Relaxed structures from a DFT study of interstitial C at the Si core of the basal 30° Shockley partial in SiC (P63mc)

They can include metastable forms and reference structures, such as a clean host or a free molecule. Learned potentials proposed many of the starting structures, and made any amorphous part.

The defect in the perfect supercell (C449Si448, charge +1, net moment 1 μB), relaxed in r2SCAN:
897
Lattice="18.6574 -20.1532 -1.5388 18.6574 20.1532 1.5388 0 0 12.3107" pbc="T T T"
Si 15.948 -15.071 0.013
Si 21.33 -15.114 0.006
C 15.975 -13.201 0.002
C 21.323 -13.231 -0.002
Si 14.198 -12.578 0.001
Si 19.545 -12.596 -0.002
Si 24.881 -12.595 0
C 14.209 -10.69 0
C 19.545 -10.703 -0.001
C 24.878 -10.702 0
Si 10.657 -10.075 0
Si 15.989 -10.072 0
Si 21.323 -10.077 0
Si 26.655 -10.077 0
C 10.661 -8.187 0
C 15.992 -8.186 0
C 21.323 -8.19 0
C 26.654 -8.19 0
Si 7.11 -7.562 0
Si 12.438 -7.554 0.001
Si 17.769 -7.555 0
Si 23.1 -7.558 0
Si 28.43 -7.558 0
C 7.113 -5.667 0
C 12.44 -5.661 0
C 17.77 -5.662 0
C 23.1 -5.664 0
C 28.43 -5.664 0
Si 5.339 -5.049 0
Si 10.665 -5.039 0
Si 15.994 -5.037 0
Si 21.323 -5.039 0
Si 26.652 -5.04 0
Si 31.983 -5.041 0
C 5.34 -3.157 0
C 10.666 -3.151 0
C 15.994 -3.15 0
C 21.323 -3.152 0
C 26.652 -3.152 0
C 31.984 -3.15 0
Si 3.567 -2.538 0
Si 8.892 -2.522 0
Si 14.219 -2.519 0
Si 19.547 -2.52 0
Si 24.874 -2.521 0
Si 30.204 -2.52 0
C 3.567 -0.635 0
C 8.892 -0.626 0
C 14.218 -0.625 0
C 19.546 -0.626 0
C 24.873 -0.626 0
C 30.204 -0.624 0
C 35.564 -0.615 0
Si 5.351 -0.007 0
Si 10.67 -0.002 0
Si 15.995 -0.001 0
Si 21.321 -0.002 0
Si 26.648 -0.002 0
Si 31.977 0.001 0
C 17.725 -15.66 0.052
Si 17.589 -17.506 0.16
C 18.646 -18.258 1.516
Si 20.441 -17.622 1.539
C 15.079 -15.73 1.548
C 20.428 -15.732 1.538
C 13.317 -13.219 1.54
C 18.658 -13.205 1.548
C 23.991 -13.227 1.54
Si 16.875 -12.581 1.542
Si 22.214 -12.595 1.539
C 11.546 -10.698 1.539
C 16.878 -10.693 1.54
C 22.211 -10.702 1.538
Si 13.322 -10.07 1.54
Si 18.658 -10.073 1.539
Si 23.99 -10.077 1.539
C 7.997 -8.19 1.539
C 13.326 -8.185 1.54
C 18.658 -8.187 1.538
C 23.988 -8.19 1.539
C 29.319 -8.189 1.539
Si 9.774 -7.558 1.539
Si 15.103 -7.554 1.539
Si 20.435 -7.556 1.539
Si 25.765 -7.558 1.539
C 9.776 -5.664 1.539
C 15.105 -5.661 1.539
C 20.435 -5.663 1.539
C 25.765 -5.664 1.539
C 31.096 -5.663 1.539
Si 8.001 -5.043 1.539
Si 13.329 -5.038 1.539
Si 18.659 -5.038 1.539
Si 23.988 -5.04 1.539
Si 29.317 -5.04 1.539
C 8.003 -3.153 1.539
C 13.33 -3.15 1.539
C 18.659 -3.151 1.539
C 23.988 -3.152 1.539
C 29.317 -3.151 1.539
Si 6.229 -2.526 1.54
Si 11.555 -2.52 1.539
Si 16.883 -2.519 1.539
Si 22.21 -2.52 1.539
Si 27.539 -2.521 1.539
Si 32.869 -2.52 1.539
C 6.23 -0.629 1.541
C 11.555 -0.625 1.539
C 16.882 -0.625 1.539
C 22.21 -0.626 1.539
C 27.538 -0.626 1.539
C 32.875 -0.622 1.536
Si 8.009 -0.003 1.54
Si 13.332 -0.001 1.539
Si 18.658 -0.001 1.539
Si 23.985 -0.002 1.539
Si 29.311 -0.001 1.539
Si 34.65 0.003 1.547
C 8.01 1.886 1.542
C 13.332 1.887 1.539
C 18.657 1.887 1.539
C 23.983 1.886 1.539
C 29.304 1.888 1.54
Si 9.786 2.519 1.54
Si 15.108 2.518 1.539
Si 20.433 2.517 1.539
Si 25.757 2.518 1.539
Si 31.071 2.523 1.542
C 4.452 4.411 1.542
C 9.779 4.413 1.539
C 15.106 4.413 1.539
C 20.433 4.412 1.539
C 25.759 4.413 1.539
C 31.084 4.418 1.54
Si 8.005 5.038 1.54
Si 13.33 5.037 1.539
Si 18.657 5.036 1.539
Si 23.983 5.036 1.539
Si 29.306 5.041 1.539
C 7.999 6.926 1.539
C 13.328 6.926 1.539
C 18.657 6.925 1.539
C 23.985 6.924 1.539
C 29.311 6.929 1.54
Si 11.552 7.557 1.539
Si 16.88 7.555 1.539
Si 22.208 7.554 1.539
Si 27.534 7.558 1.539
C 22.21 9.449 1.539
C 11.55 9.452 1.539
C 16.88 9.45 1.539
C 27.539 9.452 1.539
Si 13.327 10.074 1.539
Si 18.657 10.07 1.539
Si 23.988 10.071 1.539
C 13.327 11.964 1.539
C 18.658 11.96 1.539
C 23.991 11.959 1.539
Si 15.103 12.592 1.539
Si 20.436 12.585 1.539
C 15.104 14.489 1.539
C 20.439 14.482 1.539
Si 18.66 15.098 1.539
C 18.668 16.999 1.539
Si 16.875 17.617 1.539
Si 18.749 19.867 1.538
Si 18.656 -15.077 1.566
C 0.936 -0.698 1.591
Si 2.707 -0.029 1.558
C 2.752 1.869 1.593
C 34.563 1.896 1.575
Si 4.51 2.519 1.566
Si 17.761 -17.629 3.089
C 17.762 -15.734 3.084
Si 15.98 -15.106 3.082
Si 21.327 -15.111 3.08
C 15.987 -13.221 3.079
C 21.323 -13.225 3.079
Si 14.207 -12.589 3.078
Si 19.549 -12.581 3.083
Si 24.881 -12.594 3.078
C 14.213 -10.697 3.078
C 19.547 -10.693 3.08
C 24.878 -10.701 3.078
Si 10.658 -10.075 3.078
Si 15.989 -10.07 3.079
Si 21.325 -10.073 3.078
Si 26.655 -10.077 3.078
C 10.661 -8.188 3.078
C 15.992 -8.185 3.078
C 21.324 -8.187 3.078
C 26.654 -8.189 3.078
Si 7.11 -7.561 3.078
Si 12.438 -7.555 3.078
Si 17.769 -7.554 3.077
Si 23.101 -7.557 3.078
Si 28.431 -7.558 3.078
C 7.113 -5.667 3.078
C 12.44 -5.662 3.078
C 17.77 -5.662 3.077
C 23.1 -5.663 3.078
C 28.43 -5.663 3.078
Si 5.338 -5.048 3.079
Si 10.665 -5.039 3.078
Si 15.994 -5.037 3.078
Si 21.323 -5.039 3.078
Si 26.652 -5.04 3.078
Si 31.983 -5.041 3.078
C 5.342 -3.158 3.08
C 10.667 -3.151 3.078
C 15.994 -3.15 3.078
C 21.323 -3.151 3.078
C 26.652 -3.152 3.078
C 31.984 -3.149 3.077
Si 3.57 -2.535 3.085
Si 8.892 -2.522 3.078
Si 14.219 -2.519 3.078
Si 19.546 -2.52 3.078
Si 24.874 -2.521 3.078
Si 30.203 -2.521 3.078
C 3.578 -0.639 3.092
C 8.893 -0.627 3.079
C 14.219 -0.625 3.078
C 19.546 -0.626 3.078
C 24.873 -0.626 3.078
C 30.202 -0.626 3.077
C 35.54 -0.626 3.078
Si 5.354 -0.008 3.086
Si 10.67 -0.002 3.078
Si 15.995 -0.001 3.078
Si 21.321 -0.002 3.078
Si 26.648 -0.002 3.078
Si 31.974 -0.002 3.079
C 5.366 1.882 3.097
C 10.67 1.887 3.079
C 15.995 1.887 3.078
C 21.32 1.886 3.078
C 26.644 1.887 3.078
C 31.945 1.888 3.09
Si 7.135 2.519 3.087
Si 12.446 2.519 3.078
Si 17.77 2.518 3.078
Si 23.095 2.517 3.078
Si 28.416 2.52 3.079
Si 33.697 2.528 3.11
C 7.116 4.413 3.08
C 12.442 4.413 3.078
C 17.769 4.413 3.078
C 23.096 4.412 3.078
C 28.422 4.414 3.078
Si 5.341 5.041 3.082
Si 10.667 5.038 3.078
Si 15.994 5.036 3.078
Si 21.32 5.035 3.078
Si 26.645 5.037 3.078
Si 31.961 5.048 3.083
C 10.664 6.926 3.078
C 15.992 6.925 3.078
C 21.321 6.924 3.078
C 26.648 6.926 3.078
Si 8.888 7.558 3.078
Si 14.216 7.556 3.078
Si 19.544 7.554 3.078
Si 24.872 7.555 3.078
Si 30.197 7.563 3.079
C 19.545 9.449 3.078
C 24.875 9.45 3.078
C 8.886 9.452 3.078
C 14.215 9.451 3.078
Si 10.663 10.075 3.078
Si 15.992 10.072 3.078
Si 21.323 10.07 3.078
Si 26.651 10.075 3.078
C 15.992 11.963 3.078
C 21.325 11.959 3.078
Si 12.438 12.594 3.078
Si 17.769 12.588 3.078
Si 23.104 12.586 3.078
C 17.77 14.485 3.078
C 23.108 14.48 3.078
Si 15.992 15.107 3.078
Si 21.334 15.092 3.079
C 15.993 17.001 3.078
C 21.343 16.979 3.082
Si 19.57 17.572 3.107
C 18.658 -18.267 4.617
Si 20.438 -17.633 4.617
C 15.093 -15.735 4.617
C 20.433 -15.739 4.617
Si 18.656 -15.107 4.617
C 13.321 -13.223 4.617
C 18.657 -13.221 4.617
C 23.99 -13.228 4.617
Si 16.878 -12.588 4.617
Si 22.216 -12.593 4.617
C 11.547 -10.699 4.617
C 16.88 -10.696 4.617
C 22.213 -10.7 4.617
Si 13.323 -10.073 4.617
Si 18.657 -10.069 4.617
Si 23.991 -10.076 4.617
C 7.997 -8.19 4.617
C 13.326 -8.186 4.617
C 18.657 -8.184 4.617
C 23.989 -8.189 4.617
C 29.319 -8.189 4.617
Si 9.773 -7.558 4.617
Si 15.103 -7.554 4.617
Si 20.435 -7.555 4.617
Si 25.766 -7.558 4.617
C 9.776 -5.664 4.617
C 15.105 -5.661 4.617
C 20.435 -5.662 4.617
C 25.765 -5.664 4.617
C 31.096 -5.663 4.616
Si 8.001 -5.043 4.617
Si 13.329 -5.038 4.617
Si 18.659 -5.038 4.617
Si 23.988 -5.039 4.617
Si 29.317 -5.04 4.617
C 8.004 -3.154 4.617
C 13.331 -3.15 4.617
C 18.659 -3.151 4.617
C 23.987 -3.152 4.617
C 29.317 -3.151 4.617
Si 6.23 -2.526 4.619
Si 11.556 -2.52 4.617
Si 16.883 -2.519 4.617
Si 22.21 -2.52 4.617
Si 27.539 -2.521 4.617
Si 32.87 -2.52 4.617
C 0.89 -0.623 4.616
C 6.233 -0.63 4.622
C 11.556 -0.625 4.616
C 16.882 -0.625 4.617
C 22.209 -0.626 4.617
C 27.537 -0.626 4.617
C 32.87 -0.623 4.616
Si 2.673 -0.005 4.618
Si 8.011 -0.004 4.62
Si 13.333 -0.001 4.617
Si 18.658 -0.001 4.617
Si 23.984 -0.002 4.616
Si 29.31 -0.001 4.617
Si 34.644 -0.001 4.619
C 2.665 1.887 4.614
C 8.013 1.885 4.623
C 13.333 1.887 4.616
C 18.657 1.887 4.616
C 23.982 1.886 4.616
C 29.3 1.888 4.62
C 34.639 1.893 4.618
Si 4.452 2.518 4.619
Si 9.787 2.519 4.62
Si 15.108 2.519 4.616
Si 20.433 2.517 4.617
Si 25.755 2.518 4.616
Si 31.067 2.522 4.625
C 4.444 4.413 4.616
C 9.779 4.413 4.618
C 15.106 4.413 4.617
C 20.433 4.412 4.617
C 25.758 4.413 4.616
C 31.08 4.417 4.62
Si 8.004 5.039 4.618
Si 13.331 5.037 4.617
Si 18.657 5.035 4.617
Si 23.982 5.036 4.616
Si 29.304 5.041 4.618
C 7.999 6.926 4.617
C 13.328 6.926 4.617
C 18.657 6.924 4.617
C 23.984 6.924 4.617
C 29.311 6.928 4.617
Si 11.552 7.557 4.617
Si 16.88 7.555 4.617
Si 22.208 7.554 4.617
Si 27.534 7.558 4.617
C 22.21 9.449 4.617
C 11.551 9.452 4.617
C 16.88 9.45 4.617
C 27.539 9.452 4.617
Si 13.327 10.075 4.617
Si 18.657 10.071 4.617
Si 23.987 10.072 4.617
C 13.327 11.964 4.617
C 18.657 11.961 4.617
C 23.99 11.96 4.618
Si 15.103 12.592 4.617
Si 20.436 12.586 4.618
C 15.104 14.489 4.617
C 20.437 14.482 4.618
Si 18.657 15.094 4.623
C 18.655 16.981 4.628
Si 16.881 17.625 4.618
Si 18.655 20.142 4.617
Si 17.761 -17.629 6.144
C 17.762 -15.735 6.15
Si 15.98 -15.106 6.152
Si 21.327 -15.111 6.153
C 15.987 -13.221 6.155
C 21.323 -13.225 6.155
Si 14.207 -12.589 6.155
Si 19.549 -12.581 6.151
Si 24.881 -12.594 6.155
C 14.213 -10.697 6.156
C 19.547 -10.693 6.153
C 24.878 -10.701 6.155
Si 10.658 -10.075 6.155
Si 15.989 -10.07 6.155
Si 21.325 -10.073 6.155
Si 26.655 -10.077 6.155
C 10.661 -8.188 6.155
C 15.992 -8.185 6.155
C 21.324 -8.187 6.156
C 26.654 -8.189 6.155
Si 7.109 -7.56 6.155
Si 12.438 -7.555 6.155
Si 17.769 -7.554 6.156
Si 23.101 -7.557 6.155
Si 28.431 -7.558 6.155
C 7.11 -5.665 6.155
C 12.441 -5.662 6.155
C 17.77 -5.662 6.156
C 23.1 -5.663 6.155
C 28.43 -5.663 6.155
Si 5.335 -5.045 6.155
Si 10.665 -5.04 6.155
Si 15.994 -5.037 6.156
Si 21.323 -5.039 6.155
Si 26.652 -5.04 6.156
Si 31.982 -5.04 6.155
C 5.336 -3.154 6.155
C 10.668 -3.152 6.155
C 15.995 -3.15 6.155
C 21.323 -3.151 6.155
C 26.652 -3.152 6.155
C 31.983 -3.15 6.155
Si 3.56 -2.525 6.155
Si 8.894 -2.522 6.155
Si 14.219 -2.519 6.156
Si 19.546 -2.52 6.155
Si 24.874 -2.521 6.155
Si 30.204 -2.52 6.155
C 3.559 -0.627 6.155
C 8.896 -0.628 6.155
C 14.219 -0.625 6.155
C 19.546 -0.626 6.155
C 24.873 -0.626 6.155
C 30.203 -0.624 6.155
C 35.537 -0.623 6.155
Si 5.341 -0.005 6.155
Si 10.672 -0.002 6.156
Si 15.995 -0.001 6.155
Si 21.321 -0.002 6.155
Si 26.647 -0.002 6.155
Si 31.976 0 6.155
C 5.336 1.885 6.155
C 10.674 1.887 6.155
C 15.995 1.887 6.155
C 21.32 1.886 6.155
C 26.641 1.886 6.155
C 31.971 1.891 6.155
Si 7.119 2.518 6.155
Si 12.448 2.519 6.155
Si 17.77 2.518 6.155
Si 23.095 2.517 6.155
Si 28.41 2.519 6.155
Si 33.746 2.524 6.155
C 7.112 4.412 6.155
C 12.443 4.414 6.155
C 17.77 4.412 6.155
C 23.096 4.412 6.155
C 28.418 4.414 6.155
Si 5.337 5.038 6.155
Si 10.668 5.038 6.155
Si 15.994 5.036 6.155
Si 21.32 5.035 6.155
Si 26.643 5.038 6.155
Si 31.97 5.043 6.155
C 10.664 6.927 6.155
C 15.992 6.925 6.155
C 21.321 6.924 6.155
C 26.647 6.926 6.155
Si 8.889 7.558 6.155
Si 14.216 7.556 6.155
Si 19.544 7.554 6.155
Si 24.871 7.556 6.156
Si 30.199 7.561 6.155
C 19.545 9.449 6.155
C 24.875 9.45 6.156
C 8.886 9.452 6.155
C 14.215 9.451 6.155
Si 10.663 10.076 6.155
Si 15.992 10.072 6.155
Si 21.322 10.07 6.156
Si 26.651 10.075 6.156
C 15.991 11.962 6.156
C 21.324 11.96 6.156
Si 12.438 12.595 6.155
Si 17.768 12.587 6.157
Si 23.101 12.59 6.156
C 17.767 14.482 6.159
C 23.102 14.486 6.155
Si 15.991 15.109 6.156
Si 21.326 15.105 6.156
C 15.992 17.002 6.156
C 21.326 16.997 6.157
Si 19.55 17.627 6.158
C 18.646 -18.259 7.717
Si 20.441 -17.622 7.695
C 15.079 -15.73 7.685
C 20.428 -15.732 7.695
Si 18.656 -15.077 7.668
C 13.317 -13.22 7.693
C 18.658 -13.205 7.686
C 23.991 -13.227 7.694
Si 16.875 -12.581 7.691
Si 22.214 -12.595 7.694
C 11.546 -10.698 7.694
C 16.878 -10.693 7.693
C 22.211 -10.702 7.695
Si 13.322 -10.071 7.693
Si 18.658 -10.073 7.695
Si 23.99 -10.077 7.694
C 7.997 -8.19 7.694
C 13.326 -8.185 7.694
C 18.658 -8.187 7.695
C 23.988 -8.19 7.694
C 29.319 -8.189 7.694
Si 9.774 -7.558 7.694
Si 15.103 -7.554 7.694
Si 20.435 -7.556 7.694
Si 25.765 -7.558 7.694
C 9.776 -5.664 7.694
C 15.105 -5.662 7.694
C 20.435 -5.663 7.694
C 25.765 -5.664 7.694
C 31.096 -5.663 7.694
Si 8.001 -5.043 7.694
Si 13.329 -5.038 7.694
Si 18.659 -5.038 7.694
Si 23.988 -5.04 7.694
Si 29.317 -5.04 7.694
C 8.004 -3.154 7.693
C 13.331 -3.15 7.694
C 18.659 -3.151 7.694
C 23.987 -3.152 7.694
C 29.317 -3.151 7.694
Si 6.23 -2.526 7.692
Si 11.556 -2.52 7.694
Si 16.883 -2.519 7.694
Si 22.21 -2.52 7.694
Si 27.539 -2.521 7.694
Si 32.87 -2.521 7.694
C 0.89 -0.623 7.695
C 6.233 -0.63 7.689
C 11.557 -0.626 7.695
C 16.882 -0.625 7.694
C 22.209 -0.626 7.694
C 27.537 -0.626 7.694
C 32.87 -0.623 7.695
Si 2.673 -0.005 7.693
Si 8.011 -0.004 7.691
Si 13.333 -0.001 7.694
Si 18.658 -0.001 7.694
Si 23.984 -0.002 7.694
Si 29.31 -0.001 7.694
Si 34.644 -0.001 7.692
C 2.665 1.887 7.697
C 8.013 1.885 7.688
C 13.333 1.887 7.694
C 18.657 1.887 7.694
C 23.982 1.886 7.694
C 29.3 1.888 7.69
C 34.639 1.892 7.692
Si 4.452 2.518 7.692
Si 9.787 2.519 7.691
Si 15.108 2.519 7.694
Si 20.433 2.517 7.694
Si 25.755 2.518 7.695
Si 31.067 2.522 7.686
C 4.444 4.412 7.695
C 9.779 4.413 7.693
C 15.106 4.413 7.694
C 20.433 4.412 7.694
C 25.758 4.413 7.695
C 31.08 4.417 7.691
Si 8.004 5.039 7.693
Si 13.331 5.037 7.694
Si 18.657 5.035 7.694
Si 23.982 5.036 7.694
Si 29.304 5.041 7.693
C 7.999 6.926 7.694
C 13.328 6.926 7.694
C 18.657 6.924 7.694
C 23.984 6.924 7.694
C 29.311 6.928 7.694
Si 11.552 7.557 7.694
Si 16.88 7.555 7.694
Si 22.208 7.554 7.694
Si 27.534 7.558 7.694
C 16.88 9.45 7.694
C 22.21 9.449 7.694
C 11.55 9.452 7.694
C 27.539 9.452 7.694
Si 13.327 10.075 7.694
Si 18.657 10.07 7.694
Si 23.987 10.072 7.694
C 13.326 11.964 7.694
C 18.658 11.959 7.694
C 23.989 11.962 7.694
Si 15.103 12.592 7.694
Si 20.435 12.588 7.694
C 15.103 14.489 7.694
C 20.435 14.485 7.694
Si 18.658 15.107 7.694
C 18.658 17.001 7.694
Si 16.88 17.631 7.694
Si 18.658 20.148 7.694
Si 17.588 -17.507 9.073
C 17.726 -15.661 9.181
Si 15.949 -15.072 9.22
Si 21.33 -15.114 9.228
C 15.975 -13.201 9.231
C 21.323 -13.231 9.235
Si 14.198 -12.578 9.233
Si 19.545 -12.596 9.235
Si 24.881 -12.595 9.233
C 14.209 -10.69 9.233
C 19.545 -10.703 9.235
C 24.878 -10.702 9.233
Si 10.657 -10.075 9.233
Si 15.989 -10.072 9.233
Si 21.323 -10.077 9.234
Si 26.655 -10.077 9.233
C 10.661 -8.187 9.233
C 15.992 -8.186 9.234
C 21.323 -8.19 9.233
C 26.654 -8.189 9.233
Si 7.11 -7.561 9.233
Si 12.438 -7.554 9.233
Si 17.769 -7.555 9.233
Si 23.1 -7.558 9.233
Si 28.43 -7.558 9.233
C 7.113 -5.667 9.233
C 12.44 -5.661 9.233
C 17.77 -5.662 9.233
C 23.1 -5.664 9.233
C 28.43 -5.663 9.233
Si 5.338 -5.048 9.232
Si 10.665 -5.039 9.233
Si 15.994 -5.037 9.233
Si 21.323 -5.039 9.233
Si 26.652 -5.04 9.233
Si 31.983 -5.041 9.233
C 5.342 -3.158 9.231
C 10.666 -3.151 9.233
C 15.995 -3.15 9.233
C 21.323 -3.152 9.233
C 26.652 -3.152 9.233
C 31.984 -3.149 9.233
Si 3.57 -2.535 9.225
Si 8.892 -2.522 9.232
Si 14.219 -2.519 9.233
Si 19.546 -2.52 9.233
Si 24.874 -2.521 9.233
Si 30.203 -2.521 9.233
C 3.578 -0.639 9.219
C 8.893 -0.627 9.232
C 14.219 -0.625 9.233
C 19.546 -0.626 9.233
C 24.873 -0.626 9.233
C 30.202 -0.626 9.234
C 35.54 -0.626 9.232
Si 5.354 -0.008 9.225
Si 10.67 -0.002 9.233
Si 15.995 -0.001 9.233
Si 21.321 -0.002 9.233
Si 26.648 -0.002 9.233
Si 31.974 -0.002 9.232
C 5.366 1.882 9.214
C 10.67 1.887 9.232
C 15.995 1.887 9.233
C 21.32 1.886 9.233
C 26.644 1.887 9.233
C 31.945 1.888 9.221
Si 7.135 2.519 9.224
Si 12.446 2.519 9.233
Si 17.77 2.518 9.233
Si 23.095 2.517 9.233
Si 28.416 2.52 9.232
Si 33.697 2.528 9.201
C 7.116 4.413 9.231
C 12.442 4.413 9.233
C 17.769 4.413 9.233
C 23.096 4.412 9.233
C 28.422 4.414 9.233
Si 5.341 5.041 9.229
Si 10.667 5.038 9.233
Si 15.994 5.036 9.233
Si 21.32 5.035 9.233
Si 26.645 5.038 9.233
Si 31.961 5.048 9.228
C 10.664 6.926 9.233
C 15.992 6.925 9.233
C 21.321 6.924 9.233
C 26.648 6.926 9.233
Si 8.888 7.558 9.233
Si 14.216 7.556 9.233
Si 19.544 7.554 9.233
Si 24.872 7.555 9.233
Si 30.197 7.563 9.232
C 19.545 9.449 9.233
C 24.875 9.45 9.233
C 8.886 9.452 9.233
C 14.215 9.451 9.233
Si 10.663 10.075 9.233
Si 15.992 10.072 9.233
Si 21.322 10.07 9.233
Si 26.651 10.075 9.233
C 15.991 11.962 9.233
C 21.324 11.96 9.232
Si 12.438 12.595 9.233
Si 17.768 12.587 9.231
Si 23.101 12.59 9.233
C 17.767 14.482 9.229
C 23.102 14.486 9.233
Si 15.991 15.109 9.232
Si 21.326 15.105 9.232
C 15.992 17.002 9.233
C 21.326 16.997 9.231
Si 19.549 17.626 9.23
C 0.936 -0.699 10.718
C 2.752 1.869 10.719
C 34.563 1.895 10.735
Si 4.51 2.519 10.745
C 19.197 -18.666 10.773
C 18.166 -17.847 10.772
Si 20.719 -17.641 10.773
C 20.442 -15.78 10.772
C 15.093 -15.723 10.772
Si 18.639 -15.152 10.772
C 13.316 -13.219 10.772
C 18.657 -13.249 10.772
C 23.991 -13.228 10.772
Si 16.877 -12.591 10.772
Si 22.215 -12.595 10.772
C 11.545 -10.697 10.772
C 16.881 -10.699 10.772
C 22.212 -10.703 10.772
Si 13.32 -10.068 10.772
Si 18.657 -10.074 10.772
Si 23.99 -10.077 10.772
C 7.997 -8.19 10.772
C 13.325 -8.183 10.772
C 18.658 -8.188 10.772
C 23.988 -8.19 10.772
C 29.319 -8.189 10.772
Si 9.774 -7.558 10.772
Si 15.103 -7.554 10.772
Si 20.435 -7.557 10.772
Si 25.765 -7.558 10.772
C 9.776 -5.663 10.772
C 15.105 -5.661 10.772
C 20.435 -5.664 10.772
C 25.765 -5.664 10.772
C 31.096 -5.663 10.772
Si 8.001 -5.043 10.772
Si 13.329 -5.038 10.772
Si 18.659 -5.038 10.772
Si 23.988 -5.04 10.772
Si 29.317 -5.04 10.772
C 8.003 -3.153 10.772
C 18.659 -3.151 10.772
C 23.987 -3.152 10.772
C 29.317 -3.151 10.772
C 13.33 -3.15 10.772
Si 6.229 -2.526 10.771
Si 11.555 -2.52 10.772
Si 16.883 -2.519 10.772
Si 22.21 -2.52 10.772
Si 27.539 -2.521 10.772
Si 32.869 -2.52 10.772
C 6.23 -0.629 10.77
C 11.555 -0.625 10.772
C 16.882 -0.625 10.772
C 22.21 -0.626 10.772
C 27.538 -0.626 10.772
C 32.875 -0.622 10.774
Si 2.707 -0.03 10.753
Si 8.009 -0.003 10.771
Si 13.332 -0.001 10.772
Si 18.658 -0.001 10.772
Si 23.985 -0.002 10.772
Si 29.311 -0.001 10.772
Si 34.65 0.003 10.763
C 8.01 1.886 10.769
C 13.332 1.887 10.772
C 18.657 1.887 10.772
C 23.983 1.886 10.772
C 29.304 1.888 10.771
Si 9.786 2.519 10.771
Si 15.108 2.518 10.772
Si 20.433 2.517 10.772
Si 25.757 2.518 10.772
Si 31.071 2.523 10.769
C 4.452 4.411 10.769
C 9.779 4.413 10.772
C 15.106 4.413 10.772
C 20.433 4.412 10.772
C 25.759 4.413 10.772
C 31.084 4.418 10.771
Si 8.005 5.038 10.771
Si 13.33 5.037 10.772
Si 18.657 5.036 10.772
Si 23.983 5.036 10.772
Si 29.306 5.041 10.772
C 7.999 6.926 10.772
C 13.328 6.926 10.772
C 18.656 6.924 10.772
C 23.985 6.924 10.772
C 29.311 6.929 10.771
Si 11.552 7.557 10.772
Si 16.88 7.555 10.772
Si 22.209 7.554 10.772
Si 27.534 7.558 10.772
C 22.21 9.449 10.772
C 11.55 9.452 10.772
C 16.88 9.45 10.772
C 27.539 9.452 10.772
Si 13.327 10.075 10.772
Si 18.657 10.071 10.772
Si 23.987 10.071 10.771
C 13.327 11.964 10.772
C 18.657 11.961 10.771
C 23.99 11.96 10.771
Si 15.103 12.592 10.772
Si 20.436 12.586 10.771
C 15.104 14.489 10.772
C 20.437 14.482 10.771
Si 18.657 15.094 10.765
C 18.655 16.981 10.76
Si 16.881 17.625 10.77
Si 18.655 20.142 10.771
C 5.355 1.885 12.311
C 10.67 1.887 12.311
C 15.994 1.887 12.311
C 21.32 1.886 12.311
C 26.645 1.887 12.311
C 31.959 1.892 12.311
Si 7.132 2.518 12.311
Si 12.446 2.519 12.311
Si 17.77 2.518 12.311
Si 23.095 2.517 12.311
Si 28.416 2.52 12.311
Si 33.717 2.536 12.311
C 7.116 4.412 12.311
C 12.442 4.413 12.311
C 17.769 4.413 12.311
C 23.096 4.412 12.311
C 28.422 4.414 12.311
Si 5.343 5.039 12.311
Si 10.667 5.038 12.311
Si 15.994 5.036 12.311
Si 21.32 5.035 12.311
Si 26.645 5.038 12.311
Si 31.965 5.048 12.311
C 10.664 6.926 12.311
C 15.992 6.925 12.311
C 21.321 6.924 12.311
C 26.648 6.926 12.311
Si 8.888 7.558 12.311
Si 14.216 7.556 12.311
Si 19.544 7.554 12.311
Si 24.872 7.555 12.31
Si 30.196 7.563 12.311
C 19.545 9.449 12.311
C 24.875 9.45 12.31
C 8.886 9.452 12.311
C 14.215 9.451 12.311
Si 10.663 10.075 12.311
Si 15.992 10.072 12.311
Si 21.323 10.07 12.31
Si 26.651 10.074 12.311
C 15.992 11.963 12.311
C 21.325 11.959 12.31
Si 12.438 12.594 12.311
Si 17.769 12.588 12.311
Si 23.104 12.586 12.31
C 17.77 14.485 12.31
C 23.109 14.48 12.31
Si 15.992 15.107 12.31
Si 21.334 15.092 12.309
C 15.993 17.001 12.31
C 21.344 16.979 12.307
Si 19.57 17.571 12.281
